Relaxed structures: BeCd4Se5

In BeCd4Se5, a fraction x of the Se atoms was replaced by S. Every composition used one cell of 10 atoms with 5 of these sites, and the atoms and the lattice relaxed.

BeCd4Se5 (I-4), relaxed in PBEsol (VASP):
{"group": "I-4", "cell": {"a": 9.278, "c": 5.909}, "sites": [["Be", "2a", 0, 0, 0], ["Cd", "8g", 0.1035, 0.2903, 0.5006], ["Se", "2d", 0, 0.5, 0.75], ["Se", "8g", 0.085, 0.8199, 0.2155]]}

BeCd4Se4S (I-4), relaxed in PBEsol (VASP):
{"group": "I-4", "cell": {"a": 9.197, "c": 5.865}, "sites": [["Be", "2a", 0, 0, 0], ["Cd", "8g", 0.1002, 0.2958, 0.51], ["S", "2d", 0, 0.5, 0.75], ["Se", "8g", 0.0848, 0.8179, 0.2158]]}

BeCd4Se2S3 (C2), relaxed in PBEsol (VASP):
{"group": "C2", "cell": {"a": 12.655, "b": 5.763, "c": 8.993, "beta": 134.4}, "sites": [["Be", "2a", 0, 0.0216, 0], ["Cd", "4c", 0.0961, 0.4975, 0.3867], ["Cd", "4c", 0.2047, 0.9878, 0.8127], ["S", "2b", 0, 0.7492, 0.5], ["S", "4c", 0.0868, 0.2168, 0.9079], ["Se", "4c", 0.1813, 0.7876, 0.2631]]}

BeCd4SeS4 (P1), relaxed in PBEsol (VASP):
10
Lattice="-4.4829 4.4795 2.8268 4.507 -4.4851 2.8734 4.4453 4.4475 -2.8355" pbc="T T T"
S 2.834 5.185 -1.63
Cd 1.862 3.517 0.009
Cd 5.388 1.817 0.081
Se 1.617 -0.754 1.22
S 0.013 4.465 1.424
S 3.689 2.866 1.636
Cd -0.872 2.557 2.796
Be 4.397 4.476 2.804
Cd 2.649 0.943 2.929
S 0.756 1.601 4.475

BeCd4S5 (I-4), relaxed in PBEsol (VASP):
{"group": "I-4", "cell": {"a": 8.857, "c": 5.645}, "sites": [["Be", "2a", 0, 0, 0], ["Cd", "8g", 0.1043, 0.29, 0.5002], ["S", "2d", 0, 0.5, 0.75], ["S", "8g", 0.0837, 0.8217, 0.2135]]}
